Relaxed structures: Ni2CuBi4

In Ni2CuBi4, one Cu atom in 4 was replaced by Li, Ag or Au. All runs used one cell of 28 atoms, in which the atoms and the lattice relaxed.

Ni2CuBi4 (P21/m), relaxed in PBEsol:
{"group": "P2_1/m", "cell": {"a": 3.904, "b": 12.595, "c": 6.652, "beta": 107.05}, "sites": [["Bi", "4f", 0.1627, 0.1204, 0.3262], ["Bi", "4f", 0.429, 0.1201, 0.8566], ["Cu", "2e", 0.2043, 0.75, 0.4085], ["Ni", "2e", 0.013, 0.75, 0.0271], ["Ni", "2e", 0.3941, 0.75, 0.7881]]}

Li substituting for Cu in Ni2CuBi4 (P21/m), 1 in 4, relaxed in PBEsol:
28
Lattice="1.9626 6.3796 0 -7.8342 -0.005 0 3.9171 0.0025 12.5785" pbc="T T T"
Bi -5.9 0.899 1.503
Bi -1.948 0.893 1.501
Bi -5.889 4.32 1.507
Bi -1.937 4.31 1.509
Ni -3.925 0.162 3.145
Ni -0.004 0.171 3.145
Li -3.919 2.604 3.145
Cu 0.002 2.61 3.145
Ni -3.914 5.034 3.145
Ni 0 5.038 3.145
Bi -5.9 0.899 4.786
Bi -1.948 0.893 4.788
Bi -1.937 4.31 4.781
Bi 1.945 4.325 4.782
Bi -3.917 2.076 7.807
Bi 0 2.075 7.804
Bi 0.004 5.462 7.804
Bi 3.936 5.468 7.799
Ni -1.956 1.348 9.435
Ni 1.961 1.35 9.433
Cu -1.954 3.769 9.433
Cu 1.963 3.771 9.434
Ni -1.949 6.203 9.444
Ni 1.969 6.205 9.423
Bi 0 2.079 11.061
Bi 3.917 2.077 11.064
Bi 0.018 5.465 11.069
Bi 3.921 5.464 11.064

Li substituting for Cu in Ni2CuBi4 (P21/m), 1 in 4, relaxed in r2SCAN (doubtful: the cells may differ in a second way, such as a distortion that only some of them made, so their differences needn't come from the stated change):
28
Lattice="1.9942 6.4322 0 -7.918 -0.018 0 3.959 0.009 13.0447" pbc="T T T"
Bi -5.968 0.892 1.629
Bi -1.975 0.885 1.624
Bi -5.938 4.36 1.639
Bi -1.946 4.35 1.643
Ni -3.97 0.169 3.261
Ni -0.008 0.187 3.261
Li -3.957 2.623 3.261
Cu 0.006 2.636 3.261
Ni -3.945 5.074 3.261
Ni 0.012 5.082 3.261
Bi -5.968 0.892 4.893
Bi -1.975 0.885 4.898
Bi -1.946 4.35 4.879
Bi 1.98 4.378 4.883
Bi -3.961 2.075 8.173
Bi -0.002 2.081 8.17
Bi 0.022 5.509 8.161
Bi 3.992 5.522 8.156
Ni -1.978 1.347 9.784
Ni 1.981 1.356 9.783
Cu -1.969 3.789 9.782
Cu 1.99 3.798 9.785
Ni -1.955 6.235 9.791
Ni 2.004 6.244 9.776
Bi -0.002 2.084 11.394
Bi 3.957 2.09 11.397
Bi 0.033 5.513 11.411
Bi 3.981 5.518 11.406

Li substituting for Cu in Ni2CuBi4 (P21/m), 1 in 4, relaxed in HSE06:
28
Lattice="1.9949 6.4345 0 -7.9184 -0.0188 0 3.9592 0.0094 12.9291" pbc="T T T"
Bi -5.975 0.869 1.61
Bi -1.98 0.865 1.602
Bi -5.943 4.381 1.618
Bi -1.95 4.375 1.623
Ni -3.978 0.18 3.232
Ni -0.013 0.183 3.232
Li -3.961 2.622 3.232
Cu -0.001 2.635 3.232
Ni -3.948 5.06 3.232
Ni 0.006 5.082 3.232
Bi -1.95 4.375 4.841
Bi 1.975 4.399 4.847
Bi -5.975 0.869 4.855
Bi -1.98 0.865 4.862
Bi -3.957 2.051 8.093
Bi 0.002 2.057 8.091
Bi 0.029 5.536 8.081
Bi 3.999 5.548 8.077
Ni -1.973 1.351 9.698
Ni 1.986 1.36 9.696
Cu -1.963 3.792 9.697
Cu 1.997 3.801 9.697
Ni -1.948 6.239 9.705
Ni 2.011 6.248 9.688
Bi 0.002 2.06 11.3
Bi 3.961 2.066 11.303
Bi 0.04 5.538 11.317
Bi 3.988 5.545 11.312

Li substituting for Cu in Ni2CuBi4 (P21/m), 1 in 4, relaxed in HISS:
28
Lattice="1.9912 6.4166 0 -7.9015 -0.0194 0 3.9508 0.0097 12.9108" pbc="T T T"
Bi -5.963 0.861 1.621
Bi -1.974 0.856 1.612
Bi -5.93 4.378 1.628
Bi -1.943 4.373 1.635
Ni -3.969 0.187 3.228
Ni -0.012 0.186 3.228
Li -3.952 2.617 3.228
Cu 0 2.631 3.228
Ni -3.939 5.044 3.228
Ni 0.007 5.071 3.228
Bi -5.963 0.861 4.834
Bi -1.974 0.856 4.843
Bi -1.943 4.373 4.821
Bi 1.971 4.397 4.827
Bi -3.949 2.037 8.095
Bi 0.001 2.044 8.093
Bi 0.03 5.523 8.084
Bi 3.99 5.535 8.079
Ni -1.97 1.345 9.684
Ni 1.981 1.354 9.682
Cu -1.959 3.778 9.683
Cu 1.992 3.788 9.684
Ni -1.944 6.217 9.691
Ni 2.007 6.227 9.675
Bi 0.001 2.047 11.271
Bi 3.952 2.054 11.273
Bi 0.04 5.526 11.287
Bi 3.98 5.533 11.282

Ag substituting for Cu in Ni2CuBi4 (P21/m), 1 in 4, relaxed in PBEsol:
28
Lattice="1.9602 6.414 0 -7.8436 0.0008 0 3.9218 -0.0004 12.5918" pbc="T T T"
Bi -5.904 0.91 1.495
Bi -1.947 0.907 1.497
Bi -5.899 4.384 1.502
Bi -1.943 4.382 1.499
Ni -3.906 0.125 3.148
Ni -0.018 0.214 3.148
Ag -3.921 2.645 3.148
Cu -0.005 2.645 3.148
Ni 0.014 5.064 3.148
Ni -3.94 5.156 3.148
Bi -5.904 0.91 4.801
Bi -1.947 0.907 4.799
Bi -1.943 4.382 4.796
Bi 1.944 4.383 4.794
Bi -3.923 2.065 7.819
Bi 0 2.065 7.821
Bi 0.002 5.473 7.816
Bi 3.925 5.475 7.813
Ni -1.96 1.334 9.443
Ni 1.962 1.333 9.445
Cu -1.961 3.768 9.445
Cu 1.96 3.768 9.442
Ni -1.959 6.215 9.443
Ni 1.963 6.215 9.444
Bi -0.001 2.064 11.068
Bi 3.922 2.064 11.067
Bi 0.003 5.475 11.075
Bi 3.924 5.473 11.071

Ag substituting for Cu in Ni2CuBi4 (P21/m), 1 in 4, relaxed in r2SCAN (doubtful: the cells may differ in a second way, such as a distortion that only some of them made, so their differences needn't come from the stated change):
28
Lattice="2.0009 6.4723 0 -7.9306 -0.0223 0 3.9653 0.0111 13.0487" pbc="T T T"
Bi -5.98 0.888 1.618
Bi -1.977 0.886 1.615
Bi -5.946 4.423 1.628
Bi -1.944 4.421 1.63
Ni -3.959 0.12 3.262
Ni -0.024 0.226 3.262
Ag -3.961 2.654 3.262
Cu -0.001 2.668 3.262
Ni 0.032 5.107 3.262
Ni -3.965 5.188 3.262
Bi -5.98 0.888 4.907
Bi -1.977 0.886 4.909
Bi -1.944 4.421 4.894
Bi 1.985 4.445 4.896
Bi -3.969 2.064 8.179
Bi -0.002 2.074 8.179
Bi 0.032 5.529 8.166
Bi 3.999 5.543 8.162
Ni -1.982 1.336 9.786
Ni 1.984 1.348 9.787
Cu -1.969 3.793 9.788
Cu 1.996 3.804 9.785
Ni -1.953 6.252 9.787
Ni 2.012 6.263 9.786
Bi -0.004 2.075 11.394
Bi 3.963 2.085 11.394
Bi 0.034 5.532 11.411
Bi 3.997 5.54 11.407

Ag substituting for Cu in Ni2CuBi4 (P21/m), 1 in 4, relaxed in HSE06:
28
Lattice="1.9906 6.481 0 -7.925 -0.0115 0 3.9625 0.0057 12.939" pbc="T T T"
Bi -5.971 0.87 1.594
Bi -1.978 0.872 1.596
Bi -5.95 4.468 1.61
Bi -1.957 4.47 1.609
Ni -3.956 0.138 3.235
Ni -0.023 0.232 3.235
Ag -3.963 2.669 3.235
Cu -0.002 2.677 3.235
Ni 0.02 5.118 3.235
Ni -3.973 5.199 3.235
Bi -5.971 0.87 4.875
Bi -1.978 0.872 4.874
Bi -1.957 4.47 4.861
Bi 1.975 4.48 4.86
Bi -3.964 2.039 8.104
Bi -0.001 2.044 8.104
Bi 0.023 5.56 8.089
Bi 3.987 5.568 8.087
Ni -1.978 1.338 9.704
Ni 1.984 1.344 9.705
Cu -1.972 3.798 9.705
Cu 1.99 3.804 9.703
Ni -1.961 6.263 9.705
Ni 2.001 6.268 9.704
Bi -0.002 2.045 11.305
Bi 3.962 2.05 11.304
Bi 0.024 5.562 11.322
Bi 3.985 5.565 11.319

Ag substituting for Cu in Ni2CuBi4 (P21/m), 1 in 4, relaxed in HISS:
28
Lattice="2.0022 6.4759 0 -7.9069 -0.0311 0 3.9535 0.0156 12.9289" pbc="T T T"
Bi -5.969 0.848 1.61
Bi -1.987 0.856 1.609
Bi -5.92 4.46 1.623
Bi -1.938 4.468 1.623
Ni -3.957 0.133 3.232
Ni -0.033 0.236 3.232
Ag -3.952 2.659 3.232
Cu 0 2.676 3.232
Ni 0.032 5.112 3.232
Ni -3.951 5.182 3.232
Bi -1.938 4.468 4.841
Bi 1.987 4.491 4.842
Bi -5.969 0.848 4.855
Bi -1.987 0.856 4.855
Bi -3.955 2.017 8.113
Bi 0 2.032 8.113
Bi 0.051 5.556 8.098
Bi 4.006 5.574 8.096
Ni -1.97 1.329 9.696
Ni 1.983 1.345 9.697
Cu -1.953 3.784 9.697
Cu 2.001 3.8 9.696
Ni -1.931 6.244 9.697
Ni 2.023 6.26 9.696
Bi -0.001 2.033 11.28
Bi 3.953 2.048 11.28
Bi 0.052 5.558 11.298
Bi 4.005 5.572 11.295

Au substituting for Cu in Ni2CuBi4 (P21/m), 1 in 4, relaxed in PBEsol:
28
Lattice="1.9407 6.4078 0 -7.838 0.0229 0 3.919 -0.0115 12.5961" pbc="T T T"
Bi -5.89 0.931 1.494
Bi -1.94 0.927 1.497
Bi -5.915 4.403 1.501
Bi -1.965 4.401 1.496
Ni -3.894 0.142 3.149
Ni -0.017 0.226 3.149
Au -3.924 2.664 3.149
Cu -0.012 2.651 3.149
Ni -0.003 5.064 3.149
Ni -3.961 5.177 3.149
Bi -5.89 0.931 4.804
Bi -1.94 0.927 4.801
Bi -1.965 4.401 4.802
Bi 1.923 4.38 4.797
Bi -3.918 2.067 7.821
Bi 0.003 2.058 7.825
Bi -0.018 5.465 7.817
Bi 3.893 5.454 7.816
Ni -1.957 1.331 9.446
Ni 1.962 1.319 9.448
Cu -1.971 3.765 9.448
Cu 1.948 3.753 9.446
Ni -1.981 6.211 9.44
Ni 1.938 6.199 9.454
Bi 3.922 2.047 11.069
Bi 0.001 2.055 11.073
Bi -0.026 5.465 11.078
Bi 3.901 5.454 11.077

Au substituting for Cu in Ni2CuBi4 (P21/m), 1 in 4, relaxed in r2SCAN (doubtful: the cells may differ in a second way, such as a distortion that only some of them made, so their differences needn't come from the stated change):
28
Lattice="1.9965 6.4668 0 -7.926 -0.0184 0 3.963 0.0092 13.0561" pbc="T T T"
Bi -5.966 0.9 1.616
Bi -1.974 0.908 1.616
Bi -5.941 4.437 1.628
Bi -1.948 4.444 1.628
Ni -3.947 0.14 3.264
Ni -0.022 0.247 3.264
Au -3.959 2.672 3.264
Cu -0.005 2.683 3.264
Ni 0.035 5.115 3.264
Ni -3.966 5.203 3.264
Bi -5.966 0.9 4.912
Bi -1.974 0.908 4.912
Bi -1.948 4.444 4.9
Bi 1.985 4.455 4.9
Bi -3.969 2.046 8.183
Bi -0.005 2.056 8.185
Bi 0.028 5.508 8.17
Bi 3.986 5.518 8.168
Ni -1.983 1.319 9.791
Ni 1.98 1.328 9.793
Cu -1.973 3.773 9.794
Cu 1.99 3.782 9.79
Ni -1.959 6.23 9.788
Ni 2.004 6.239 9.796
Bi -0.006 2.056 11.401
Bi 3.958 2.065 11.399
Bi 0.023 5.509 11.416
Bi 3.991 5.517 11.414

Au substituting for Cu in Ni2CuBi4 (P21/m), 1 in 4, relaxed in HSE06:
28
Lattice="1.9965 6.4796 0 -7.9157 -0.0215 0 3.9579 0.0107 12.9427" pbc="T T T"
Bi -5.954 0.881 1.594
Bi -1.981 0.898 1.599
Bi -5.925 4.468 1.611
Bi -1.951 4.486 1.608
Ni -3.946 0.153 3.236
Ni -0.025 0.254 3.236
Au -3.953 2.683 3.236
Cu 0.001 2.695 3.236
Ni 0.035 5.128 3.236
Ni -3.961 5.211 3.236
Bi -5.954 0.881 4.877
Bi -1.981 0.898 4.872
Bi -1.951 4.486 4.864
Bi 1.991 4.49 4.861
Bi -3.964 2.013 8.105
Bi -0.005 2.026 8.107
Bi 0.035 5.538 8.09
Bi 3.986 5.549 8.089
Ni -1.98 1.315 9.706
Ni 1.978 1.326 9.708
Cu -1.968 3.774 9.708
Cu 1.99 3.784 9.706
Ni -1.951 6.235 9.701
Ni 2.007 6.246 9.713
Bi -0.006 2.024 11.309
Bi 3.953 2.037 11.307
Bi 0.028 5.538 11.325
Bi 3.993 5.548 11.324

Au substituting for Cu in Ni2CuBi4 (P21/m), 1 in 4, relaxed in HISS:
28
Lattice="2.0114 6.4739 0 -7.8951 -0.046 0 3.9475 0.023 12.932" pbc="T T T"
Bi -5.949 0.86 1.609
Bi -1.99 0.89 1.614
Bi -5.886 4.453 1.624
Bi -1.925 4.484 1.622
Ni -3.945 0.149 3.233
Ni -0.035 0.262 3.233
Au -3.938 2.673 3.233
Cu 0.008 2.696 3.233
Ni 0.054 5.124 3.233
Ni -3.931 5.195 3.233
Bi -1.925 4.484 4.844
Bi 2.01 4.499 4.842
Bi -5.949 0.86 4.857
Bi -1.99 0.89 4.852
Bi -3.955 1.985 8.113
Bi -0.006 2.01 8.116
Bi 0.066 5.528 8.098
Bi 4.007 5.551 8.098
Ni -1.973 1.301 9.697
Ni 1.975 1.324 9.701
Cu -1.947 3.754 9.699
Cu 2 3.777 9.699
Ni -1.917 6.21 9.693
Ni 2.03 6.233 9.705
Bi -0.007 2.008 11.285
Bi 3.942 2.033 11.282
Bi 0.059 5.528 11.3
Bi 4.014 5.551 11.3
